Relaxed structures from a DFT study of CH2NC(CH3)NC adsorbed on Co(0001)

They can include metastable forms and reference structures, such as a clean host or a free molecule. Learned potentials proposed many of the starting structures, and made any amorphous part.

A slab (C4Co64H5N2, net moment 102.1 μB), relaxed in rev-vdW-DF2 with the first 32 atoms held:
75
Lattice="9.913 0 0 -4.9565 8.5849 0 0 0 25" pbc="T T F"
Co 0 1.431 6
Co 2.478 1.431 6
Co 4.957 1.431 6
Co 7.435 1.431 6
Co -1.239 3.577 6
Co 1.239 3.577 6
Co 3.717 3.577 6
Co 6.196 3.577 6
Co -2.478 5.723 6
Co 0 5.723 6
Co 2.478 5.723 6
Co 4.957 5.723 6
Co -3.717 7.87 6
Co -1.239 7.87 6
Co 1.239 7.87 6
Co 3.717 7.87 6
Co 1.239 0.715 8.001
Co 3.717 0.715 8.001
Co 6.196 0.715 8.001
Co 8.674 0.715 8.001
Co 0 2.862 8.001
Co 2.478 2.862 8.001
Co 4.957 2.862 8.001
Co 7.435 2.862 8.001
Co -1.239 5.008 8.001
Co 1.239 5.008 8.001
Co 3.717 5.008 8.001
Co 6.196 5.008 8.001
Co -2.478 7.154 8.001
Co 0 7.154 8.001
Co 2.478 7.154 8.001
Co 4.957 7.154 8.001
Co 0.004 1.435 10.025
Co 2.482 1.429 10.027
Co 7.44 1.419 10.031
Co 1.233 3.568 10.046
Co 3.726 3.572 10.034
Co 6.201 3.573 10.037
Co -2.466 5.714 10.044
Co -0.005 5.719 10.048
Co 2.475 5.718 10.047
Co 4.961 5.723 10.033
Co -3.717 7.863 10.032
Co -1.251 7.872 10.009
Co 1.244 7.872 10.03
Co 3.724 7.876 10.019
Co 4.974 1.42 10.05
Co -1.225 3.579 10.067
Co -0.079 7.183 11.945
Co 1.245 0.711 11.964
Co 3.7 0.74 11.961
Co 8.703 0.716 11.963
Co 4.97 2.85 11.981
Co 7.422 2.844 11.96
Co 2.508 2.858 11.964
Co 1.26 4.974 11.992
Co 3.733 5.002 11.975
Co 6.203 4.999 11.976
Co 2.54 7.144 12.007
Co 4.959 7.143 11.974
Co -2.51 7.158 11.963
Co 6.211 0.724 12.091
Co 0.013 2.819 12.065
Co -1.234 5.006 12.065
C 1.251 7.797 13.213
N -0.132 4.823 13.716
N 0.402 7.063 13.917
C -0.061 3.406 13.978
C 0.629 5.749 14.301
H -0.993 3.044 14.437
H 0.819 3.082 14.553
H 2.049 4.518 15.363
C 1.559 5.495 15.445
H 2.324 6.28 15.473
H 0.998 5.522 16.394

A slab (C4Co64H5N2, net moment 102.7 μB), relaxed in rev-vdW-DF2 with the first 32 atoms held:
75
Lattice="9.913 0 0 -4.9565 8.5849 0 0 0 25" pbc="T T F"
Co 0 1.431 6
Co 2.478 1.431 6
Co 4.957 1.431 6
Co 7.435 1.431 6
Co -1.239 3.577 6
Co 1.239 3.577 6
Co 3.717 3.577 6
Co 6.196 3.577 6
Co -2.478 5.723 6
Co 0 5.723 6
Co 2.478 5.723 6
Co 4.957 5.723 6
Co -3.717 7.87 6
Co -1.239 7.87 6
Co 1.239 7.87 6
Co 3.717 7.87 6
Co 1.239 0.715 8.001
Co 3.717 0.715 8.001
Co 6.196 0.715 8.001
Co 8.674 0.715 8.001
Co 0 2.862 8.001
Co 2.478 2.862 8.001
Co 4.957 2.862 8.001
Co 7.435 2.862 8.001
Co -1.239 5.008 8.001
Co 1.239 5.008 8.001
Co 3.717 5.008 8.001
Co 6.196 5.008 8.001
Co -2.478 7.154 8.001
Co 0 7.154 8.001
Co 2.478 7.154 8.001
Co 4.957 7.154 8.001
Co 0.004 1.424 10.031
Co 2.49 1.419 10.019
Co 7.44 1.431 10.035
Co -1.233 3.574 10.031
Co 1.245 3.58 10.042
Co 3.726 3.561 10.029
Co 6.193 3.574 10.043
Co -2.464 5.722 10.03
Co 2.466 5.727 10.04
Co 4.988 5.728 10.001
Co -3.709 7.872 10.029
Co -1.226 7.865 10.045
Co 3.707 7.856 10.048
Co 4.96 1.438 10.05
Co 0.014 5.724 10.054
Co 1.247 7.864 10.062
Co 3.775 5.062 11.912
Co 1.238 0.717 11.969
Co 3.707 0.714 11.976
Co 6.197 0.749 11.976
Co 8.673 0.712 11.973
Co 2.452 2.819 12.006
Co -0.004 2.854 11.97
Co 7.424 2.863 11.971
Co -1.239 4.992 11.963
Co 1.225 4.976 12.028
Co 6.224 5.021 11.964
Co -2.482 7.155 11.97
Co -0.012 7.185 12.028
Co 4.971 7.168 11.953
Co 4.958 2.874 12.1
Co 2.462 7.145 12.117
C 3.608 3.65 13.222
N 1.893 5.817 13.685
C 1.249 7.077 13.789
H 0.121 6.991 13.903
N 3.429 4.189 14.406
H 1.627 7.785 14.539
C 2.686 5.259 14.659
C 2.703 5.854 16.029
H 3.24 6.818 16.023
H 1.683 6.048 16.393
H 3.222 5.176 16.715

A slab (C4Co64H5N2, net moment 102 μB), relaxed in rev-vdW-DF2 with the first 32 atoms held:
75
Lattice="9.913 0 0 -4.9565 8.5849 0 0 0 25" pbc="T T F"
Co 0 1.431 6
Co 2.478 1.431 6
Co 4.957 1.431 6
Co 7.435 1.431 6
Co -1.239 3.577 6
Co 1.239 3.577 6
Co 3.717 3.577 6
Co 6.196 3.577 6
Co -2.478 5.723 6
Co 0 5.723 6
Co 2.478 5.723 6
Co 4.957 5.723 6
Co -3.717 7.87 6
Co -1.239 7.87 6
Co 1.239 7.87 6
Co 3.717 7.87 6
Co 1.239 0.715 8.001
Co 3.717 0.715 8.001
Co 6.196 0.715 8.001
Co 8.674 0.715 8.001
Co 0 2.862 8.001
Co 2.478 2.862 8.001
Co 4.957 2.862 8.001
Co 7.435 2.862 8.001
Co -1.239 5.008 8.001
Co 1.239 5.008 8.001
Co 3.717 5.008 8.001
Co 6.196 5.008 8.001
Co -2.478 7.154 8.001
Co 0 7.154 8.001
Co 2.478 7.154 8.001
Co 4.957 7.154 8.001
Co 0.01 1.428 10.021
Co 2.475 1.445 10.046
Co 4.96 1.444 10.035
Co 7.445 1.432 10.028
Co -1.23 3.584 10.033
Co 6.191 3.572 10.028
Co -2.473 5.723 10.042
Co -0.005 5.719 10.033
Co 2.484 5.716 10.025
Co 4.964 5.721 10.032
Co -3.711 7.869 10.036
Co -1.237 7.869 10.032
Co 1.245 7.866 10.03
Co 3.722 7.867 10.033
Co 1.256 3.566 10.057
Co 3.719 3.563 10.068
Co 3.723 0.698 11.945
Co 1.234 0.698 11.969
Co 6.209 0.707 11.957
Co 8.684 0.718 11.968
Co -0.046 2.84 12.021
Co 7.444 2.86 11.959
Co -1.251 5.014 11.988
Co 3.736 5.036 11.958
Co 6.201 5.003 11.967
Co 1.23 5.063 11.998
Co -2.477 7.153 11.978
Co 0.004 7.154 11.969
Co 2.483 7.153 11.969
Co 4.955 7.158 11.975
Co 4.998 2.843 12.06
Co 2.506 2.855 12.186
C 1.026 3.669 13.269
N 3.227 2.862 13.942
C 4.621 2.583 14.016
H 4.841 1.554 14.35
H 5.203 3.315 14.6
N 1.234 3.78 14.558
C 2.471 3.389 14.915
C 2.971 3.572 16.308
H 3.648 4.441 16.358
H 3.537 2.693 16.647
H 2.127 3.755 16.981

A slab (C4Co64H5N2, net moment 102.7 μB), relaxed in rev-vdW-DF2 with the first 32 atoms held:
75
Lattice="9.913 0 0 -4.9565 8.5849 0 0 0 25" pbc="T T F"
Co 0 1.431 6
Co 2.478 1.431 6
Co 4.957 1.431 6
Co 7.435 1.431 6
Co -1.239 3.577 6
Co 1.239 3.577 6
Co 3.717 3.577 6
Co 6.196 3.577 6
Co -2.478 5.723 6
Co 0 5.723 6
Co 2.478 5.723 6
Co 4.957 5.723 6
Co -3.717 7.87 6
Co -1.239 7.87 6
Co 1.239 7.87 6
Co 3.717 7.87 6
Co 1.239 0.715 8.001
Co 3.717 0.715 8.001
Co 6.196 0.715 8.001
Co 8.674 0.715 8.001
Co 0 2.862 8.001
Co 2.478 2.862 8.001
Co 4.957 2.862 8.001
Co 7.435 2.862 8.001
Co -1.239 5.008 8.001
Co 1.239 5.008 8.001
Co 3.717 5.008 8.001
Co 6.196 5.008 8.001
Co -2.478 7.154 8.001
Co 0 7.154 8.001
Co 2.478 7.154 8.001
Co 4.957 7.154 8.001
Co 0.011 1.421 10.012
Co 2.482 1.433 10.026
Co 4.96 1.436 10.039
Co 7.443 1.428 10.025
Co -1.233 3.587 10.046
Co 1.249 3.557 10.034
Co 6.195 3.571 10.039
Co -0.019 5.726 10.03
Co 2.509 5.721 10.008
Co -3.711 7.858 10.033
Co -1.24 7.873 10.028
Co 1.245 7.865 10.021
Co 3.728 7.869 10.03
Co 3.718 3.575 10.077
Co -2.469 5.718 10.051
Co 4.953 5.71 10.061
Co 1.234 5.094 11.908
Co 1.236 0.72 11.956
Co 3.711 0.716 11.956
Co 6.209 0.708 11.964
Co 8.678 0.714 11.966
Co -0.049 2.83 12.016
Co 2.454 2.841 12.038
Co 5.002 2.854 12.022
Co 7.445 2.853 11.965
Co 6.23 5.021 11.975
Co -2.468 7.151 11.98
Co -0.005 7.187 11.964
Co 2.494 7.165 11.954
Co 4.958 7.154 11.977
Co -1.198 4.989 12.131
Co 3.728 4.983 12.123
C 0.182 4.192 13.265
N 2.897 3.806 13.689
C 4.308 3.883 13.771
H 4.804 2.856 13.863
N 0.734 4.295 14.446
H 4.744 4.545 14.531
C 2.032 4.187 14.689
C 2.557 4.478 16.057
H 3.123 5.426 16.058
H 3.24 3.687 16.4
H 1.72 4.576 16.756

A slab (C4Co64H5N2, net moment 102.1 μB), relaxed in rev-vdW-DF2 with the first 32 atoms held:
75
Lattice="9.913 0 0 -4.9565 8.5849 0 0 0 25" pbc="T T F"
Co 0 1.431 6
Co 2.478 1.431 6
Co 4.957 1.431 6
Co 7.435 1.431 6
Co -1.239 3.577 6
Co 1.239 3.577 6
Co 3.717 3.577 6
Co 6.196 3.577 6
Co -2.478 5.723 6
Co 0 5.723 6
Co 2.478 5.723 6
Co 4.957 5.723 6
Co -3.717 7.87 6
Co -1.239 7.87 6
Co 1.239 7.87 6
Co 3.717 7.87 6
Co 1.239 0.715 8.001
Co 3.717 0.715 8.001
Co 6.196 0.715 8.001
Co 8.674 0.715 8.001
Co 0 2.862 8.001
Co 2.478 2.862 8.001
Co 4.957 2.862 8.001
Co 7.435 2.862 8.001
Co -1.239 5.008 8.001
Co 1.239 5.008 8.001
Co 3.717 5.008 8.001
Co 6.196 5.008 8.001
Co -2.478 7.154 8.001
Co 0 7.154 8.001
Co 2.478 7.154 8.001
Co 4.957 7.154 8.001
Co 2.483 1.426 10.032
Co 4.963 1.426 10.031
Co -1.23 3.574 10.04
Co 1.25 3.572 10.015
Co 3.723 3.571 10.038
Co 6.197 3.573 10.016
Co -2.471 5.719 10.032
Co 0.006 5.72 10.029
Co 2.484 5.733 10.041
Co 4.961 5.717 10.033
Co -3.71 7.864 10.03
Co -1.231 7.866 10.035
Co 1.251 7.862 10.029
Co -0.009 1.42 10.053
Co 7.455 1.422 10.055
Co 3.706 7.877 10.064
Co 1.261 0.71 11.967
Co 3.723 0.708 11.973
Co 6.177 0.707 11.951
Co 2.471 2.849 11.972
Co 0.019 2.872 12.029
Co 4.971 2.853 11.971
Co 7.427 2.884 12.005
Co -1.233 5.021 11.983
Co 1.237 4.993 11.959
Co 3.723 4.981 11.964
Co 6.207 4.997 11.965
Co -2.466 7.146 11.97
Co 0.009 7.147 11.963
Co 4.982 7.139 11.952
Co 2.479 7.104 12.066
Co 8.675 0.698 12.185
C -1.218 2.402 13.323
N 8.404 0.034 13.932
C 3.074 7.247 13.982
H 3.919 6.582 14.247
N 8.536 2.209 14.601
H 2.2 7.026 14.618
C 8.322 0.923 14.932
C 7.985 0.525 16.331
H 6.911 0.29 16.414
H 3.586 8.213 16.634
H 8.212 1.352 17.013
